Relaxed structures: P6/mmm BaAg5(10-10) on Fm-3m TiN(100)

2 cells of BaAg5(10-10) on 6 of TiN(100), with [1-210] along [011]; the film is strained by +2.8% and −1.1% in the plane and −0.5% along its normal. The learned potential PET-MAD placed the film on the substrate, for up to three pairs of terminations. DFT then relaxed up to 6 Å on each side of the interface, with the rest of the substrate held and the rest of the film rigid, and the same atoms of each slab alone.

The interface (30 Ag, 6 Ba, 36 N and 36 Ti atoms), relaxed in r2SCAN+rVV10:
108
Lattice="5.9858 0 0 0 8.9787 0 0 0 40.32" pbc="T T F"
N 0.001 0 7.117
N 2.994 0 7.117
N 0.001 2.993 7.117
N 2.994 2.993 7.117
N 0.001 5.985 7.117
N 2.994 5.985 7.117
Ti 1.496 1.494 7.3
Ti 4.489 1.494 7.3
Ti 1.496 4.487 7.3
Ti 4.489 4.487 7.3
Ti 1.496 7.48 7.3
Ti 4.489 7.48 7.3
N 1.496 1.495 9.28
N 4.489 1.495 9.28
Ti 2.991 2.991 9.301
Ti 5.984 2.991 9.301
N 1.496 4.488 9.28
N 4.489 4.488 9.28
Ti 2.991 5.984 9.301
Ti 5.984 5.984 9.301
N 1.496 7.481 9.28
N 4.489 7.481 9.28
Ti 2.991 8.977 9.301
Ti 5.984 8.977 9.301
Ti 1.494 1.496 11.381
Ti 4.487 1.496 11.381
N -0.001 2.992 11.41
N 2.992 2.992 11.41
Ti 1.494 4.489 11.381
Ti 4.487 4.489 11.381
N -0.001 5.984 11.41
N 2.992 5.984 11.41
Ti 1.494 7.482 11.381
Ti 4.487 7.482 11.381
N -0.001 8.977 11.41
N 2.992 8.977 11.41
Ti 2.995 0.001 13.529
Ti 5.982 0.002 13.529
N 1.496 1.496 13.489
N 4.489 1.496 13.486
Ti 2.994 2.992 13.531
Ti 5.983 2.991 13.531
N 1.496 4.488 13.488
N 4.489 4.488 13.486
Ti 2.994 5.982 13.53
Ti 5.983 5.981 13.53
N 1.495 7.481 13.482
N 4.489 7.481 13.482
N 2.995 0 15.64
N 5.985 0 15.641
Ti 1.497 1.493 15.607
Ti 4.489 1.501 15.601
Ti 1.496 4.492 15.606
Ti 4.49 4.484 15.601
N 2.994 5.985 15.64
N 5.985 5.985 15.641
Ti 1.497 7.482 15.6
Ti 4.49 7.482 15.588
N 0.001 2.992 15.651
N 2.993 2.993 15.651
N 1.497 1.501 17.702
N 4.491 1.496 17.73
Ti 3.006 2.994 17.675
Ti 5.972 2.992 17.675
N 1.497 4.485 17.703
N 4.491 4.489 17.731
Ti 3.016 5.999 17.659
Ti 5.966 5.997 17.661
N 1.498 7.483 17.669
Ti 3.015 8.965 17.66
Ti 5.967 8.966 17.661
N 4.49 7.482 17.754
Ag 1.516 0.863 20.014
Ag 1.517 5.146 20.017
Ag 0.079 7.493 20.585
Ag 2.966 7.494 20.584
Ag 0.007 3.005 20.821
Ag 3.035 3.004 20.817
Ag 4.516 0.712 21.201
Ag 4.516 5.297 21.206
Ag 4.516 7.493 23.113
Ba 1.523 0.724 23.16
Ag 4.514 3.003 23.206
Ba 1.523 5.282 23.163
Ag 4.516 0.758 24.853
Ag 4.516 5.248 24.853
Ag 0.025 3.005 25.693
Ag 3.019 3.004 25.69
Ag 0.025 7.495 25.693
Ag 3.019 7.493 25.69
Ag 1.523 0.759 26.53
Ag 1.523 5.248 26.53
Ba 4.515 0.76 28.202
Ag 1.522 3.003 28.202
Ba 4.515 5.25 28.202
Ag 1.522 7.493 28.202
Ag 1.52 0.759 29.88
Ag 1.52 5.248 29.88
Ag 0.048 3.004 30.708
Ag 2.996 3.004 30.708
Ag 0.048 7.494 30.708
Ag 2.996 7.494 30.708
Ag 4.519 0.758 31.485
Ag 4.519 5.247 31.485
Ag 4.51 3.005 33.125
Ag 4.51 7.495 33.125
Ba 1.528 0.762 33.243
Ba 1.528 5.252 33.243

The strained slab of P6/mmm BaAg5(10-10) alone (30 Ag and 6 Ba atoms), relaxed in r2SCAN+rVV10:
36
Lattice="5.9858 0 0 0 8.9787 0 0 0 26.88" pbc="T T F"
Ag 1.527 0.757 6.814
Ag 1.527 5.247 6.814
Ag 0.085 3.002 7.573
Ag 2.969 3.002 7.573
Ag 0.085 7.492 7.573
Ag 2.969 7.491 7.573
Ag 4.52 0.757 8.13
Ag 4.52 5.247 8.13
Ba 1.528 0.757 9.978
Ag 4.521 3.001 9.973
Ba 1.528 5.247 9.978
Ag 4.521 7.491 9.973
Ag 4.521 0.756 11.657
Ag 4.521 5.245 11.657
Ag 0.03 3.003 12.497
Ag 3.024 3.001 12.495
Ag 0.03 7.492 12.497
Ag 3.024 7.491 12.495
Ag 1.528 0.756 13.334
Ag 1.528 5.245 13.334
Ba 4.52 0.758 15.006
Ag 1.527 3.001 15.006
Ba 4.52 5.247 15.006
Ag 1.527 7.49 15.006
Ag 1.525 0.756 16.685
Ag 1.525 5.246 16.685
Ag 0.053 3.002 17.512
Ag 3.001 3.002 17.513
Ag 0.053 7.491 17.512
Ag 3.001 7.491 17.513
Ag 4.524 0.755 18.289
Ag 4.524 5.245 18.289
Ag 4.515 3.003 19.929
Ag 4.515 7.492 19.929
Ba 1.533 0.76 20.047
Ba 1.533 5.249 20.047

The interface (30 Ag, 6 Ba, 36 N and 36 Ti atoms), relaxed in r2SCAN+rVV10:
108
Lattice="5.9858 0 0 0 8.9787 0 0 0 40.32" pbc="T T F"
N 0.001 0 6.88
N 2.994 0 6.88
N 0.001 2.993 6.88
N 2.994 2.993 6.88
N 0.001 5.985 6.88
N 2.994 5.985 6.88
Ti 1.496 1.494 7.063
Ti 4.489 1.494 7.063
Ti 1.496 4.487 7.063
Ti 4.489 4.487 7.063
Ti 1.496 7.48 7.063
Ti 4.489 7.48 7.063
N 1.496 1.495 9.043
N 4.489 1.495 9.043
N 1.496 4.488 9.043
N 4.489 4.488 9.043
N 1.496 7.481 9.043
N 4.489 7.481 9.043
Ti 2.991 2.991 9.064
Ti 5.984 2.991 9.064
Ti 2.991 5.984 9.064
Ti 5.984 5.984 9.064
Ti 2.991 8.977 9.064
Ti 5.984 8.977 9.064
Ti 1.494 1.496 11.144
Ti 4.487 1.496 11.144
Ti 1.494 4.489 11.144
Ti 4.487 4.489 11.144
Ti 1.494 7.482 11.144
Ti 4.487 7.482 11.144
N -0.001 2.992 11.173
N 2.992 2.992 11.173
N -0.001 5.984 11.173
N 2.992 5.984 11.173
N -0.001 8.977 11.173
N 2.992 8.977 11.173
N 1.494 1.495 13.239
N 4.487 1.496 13.25
N 1.494 4.489 13.248
N 1.494 7.48 13.247
Ti 2.994 2.995 13.29
Ti 5.979 2.995 13.291
N 4.487 4.491 13.258
Ti 2.994 5.984 13.296
Ti 5.98 5.985 13.296
N 4.487 7.479 13.257
Ti 2.995 8.974 13.289
Ti 5.979 8.974 13.29
Ti 1.488 1.498 15.324
Ti 4.49 1.497 15.362
N 2.993 2.995 15.38
N 5.979 2.995 15.386
Ti 1.488 4.502 15.354
Ti 4.489 4.498 15.398
N 2.993 5.985 15.416
N 5.978 5.985 15.42
Ti 1.489 7.466 15.351
Ti 4.489 7.472 15.395
N 2.993 8.976 15.376
N 5.979 8.976 15.382
Ti 2.956 0.019 17.348
Ti 0.029 0.019 17.365
Ti 0.029 2.971 17.373
Ti 2.956 2.97 17.357
Ti 0.024 5.987 17.449
Ti 2.956 5.987 17.433
N 1.495 1.494 17.463
N 1.495 4.47 17.483
N 1.495 7.502 17.481
N 4.479 1.493 17.585
N 4.483 4.475 17.602
N 4.483 7.497 17.599
Ag 1.385 1.553 20.193
Ba 4.413 3.829 20.339
Ag 1.412 6.035 20.26
Ba 4.407 8.245 20.329
Ag 1.405 8.295 21.946
Ag 1.415 3.782 21.951
Ag 2.913 1.546 22.738
Ag 5.888 1.551 22.744
Ag 2.904 6.042 22.771
Ag 5.898 6.037 22.77
Ag 4.395 3.79 23.659
Ag 4.402 8.287 23.654
Ag 4.397 1.55 25.303
Ba 1.404 3.796 25.303
Ag 4.397 6.039 25.303
Ba 1.404 8.285 25.303
Ag 4.398 3.794 26.975
Ag 4.398 8.284 26.975
Ag 2.9 1.55 27.813
Ag 5.892 1.552 27.815
Ag 2.9 6.04 27.813
Ag 5.892 6.041 27.815
Ag 1.405 3.794 28.652
Ag 1.405 8.284 28.652
Ag 1.405 1.55 30.315
Ba 4.397 3.796 30.294
Ag 1.405 6.04 30.315
Ba 4.397 8.286 30.294
Ag 1.404 3.796 32.126
Ag 1.404 8.286 32.126
Ag 2.951 1.552 32.713
Ag 5.844 1.552 32.715
Ag 2.951 6.042 32.713
Ag 5.844 6.041 32.715
Ag 4.397 3.797 33.475
Ag 4.397 8.286 33.475

The strained slab of P6/mmm BaAg5(10-10) alone (30 Ag and 6 Ba atoms), relaxed in r2SCAN+rVV10:
36
Lattice="5.9858 0 0 0 8.9787 0 0 0 26.88" pbc="T T F"
Ba 4.399 3.8 6.831
Ba 4.393 8.288 6.831
Ag 1.389 1.552 6.946
Ag 1.385 6.041 6.946
Ag 1.405 3.796 8.595
Ag 1.396 8.285 8.595
Ag 2.921 1.549 9.361
Ag 5.859 1.555 9.367
Ag 2.92 6.043 9.36
Ag 5.86 6.039 9.367
Ag 4.383 3.796 10.197
Ag 4.39 8.284 10.196
Ag 4.388 1.551 11.877
Ba 1.395 3.797 11.877
Ag 4.388 6.04 11.877
Ba 1.395 8.287 11.877
Ag 4.389 3.796 13.548
Ag 4.389 8.285 13.548
Ag 2.891 1.552 14.386
Ag 5.883 1.553 14.389
Ag 2.891 6.041 14.386
Ag 5.883 6.042 14.389
Ag 1.396 3.796 15.226
Ag 1.396 8.285 15.226
Ag 1.396 1.552 16.888
Ba 4.388 3.797 16.867
Ag 1.396 6.041 16.888
Ba 4.388 8.287 16.867
Ag 1.395 3.797 18.699
Ag 1.395 8.287 18.699
Ag 2.942 1.554 19.287
Ag 5.835 1.553 19.289
Ag 2.942 6.043 19.287
Ag 5.835 6.043 19.289
Ag 4.388 3.798 20.049
Ag 4.388 8.287 20.049
